Relaxed crystal structures

Ce3Mn4Si4 (Immm), relaxed in r2SCAN:
{"group": "Immm", "cell": {"a": 4.243, "b": 6.971, "c": 14.15}, "sites": [["Ce", "2a", 0, 0, 0], ["Ce", "4j", 0.5, 0, 0.3726], ["Mn", "8l", 0, 0.3089, 0.3269], ["Si", "4h", 0, 0.1786, 0.5], ["Si", "4i", 0, 0, 0.2166]]}

Ce3Mn4Ge4 (Immm), relaxed in r2SCAN:
{"group": "Immm", "cell": {"a": 4.328, "b": 7.207, "c": 14.234}, "sites": [["Ce", "2a", 0, 0, 0], ["Ce", "4j", 0.5, 0, 0.3781], ["Mn", "8l", 0, 0.311, 0.3247], ["Ge", "4h", 0, 0.1932, 0.5], ["Ge", "4i", 0, 0, 0.2195]]}

Ce3Mn4Pb4 (Immm), relaxed in r2SCAN:
{"group": "Immm", "cell": {"a": 4.789, "b": 7.592, "c": 15.381}, "sites": [["Ce", "2a", 0, 0, 0], ["Ce", "4j", 0.5, 0, 0.3746], ["Mn", "8l", 0, 0.3164, 0.3261], ["Pb", "4h", 0, 0.203, 0.5], ["Pb", "4i", 0, 0, 0.2171]]}
